Relaxed crystal structures

WRe6B3 (P63mc), relaxed in r2SCAN:
{"group": "P6_3mc", "cell": {"a": 7.561, "c": 4.858}, "sites": [["W", "2b", "1/3", "2/3", 0.08], ["Re", "6c", 0.1228, 0.8772, 0.2382], ["Re", "6c", 0.5461, 0.4539, 0.0411], ["B", "6c", 0.8122, 0.1878, 0.3229]]}

WReOsB (Cmc21), relaxed in r2SCAN:
{"group": "Cmc2_1", "cell": {"a": 2.936, "b": 9.266, "c": 7.326}, "sites": [["Re", "4a", 0, 0.136, 0.058], ["Os", "4a", 0, 0.1365, 0.4342], ["W", "4a", 0, 0.4263, 0.2468], ["B", "4a", 0, 0.7363, 0.2498]]}

WRe5B2 (Amm2), relaxed in r2SCAN:
{"group": "Amm2", "cell": {"a": 7.26, "b": 2.947, "c": 9.302}, "sites": [["W", "2a", 0, 0, 0.428], ["Re", "2b", 0.5, 0, 0.5723], ["Re", "4c", 0.1913, 0, 0.1369], ["Re", "4c", 0.3098, 0, 0.8636], ["B", "2a", 0, 0, 0.7404], ["B", "2b", 0.5, 0, 0.2551]]}

WOs5B2 (P-6m2), relaxed in r2SCAN:
{"group": "P-6m2", "cell": {"a": 2.819, "c": 14.441}, "sites": [["W", "1a", 0, 0, 0], ["Os", "2h", "1/3", "2/3", 0.1522], ["B", "2g", 0, 0, 0.2528], ["Os", "2h", "1/3", "2/3", 0.352], ["Os", "1b", 0, 0, 0.5]]}

WReB2 (Amm2), relaxed in r2SCAN:
{"group": "Amm2", "cell": {"a": 3.048, "b": 3.109, "c": 8.58}, "sites": [["W", "2a", 0, 0, 0.146], ["Re", "2b", 0.5, 0, 0.8632], ["B", "2a", 0, 0, 0.4434], ["B", "2b", 0.5, 0, 0.5672]]}

ReB (Cmcm), relaxed in r2SCAN:
{"group": "Cmcm", "cell": {"a": 2.991, "b": 9.041, "c": 2.971}, "sites": [["Re", "4c", 0, 0.1393, 0.25], ["B", "4c", 0, 0.4407, 0.25]]}
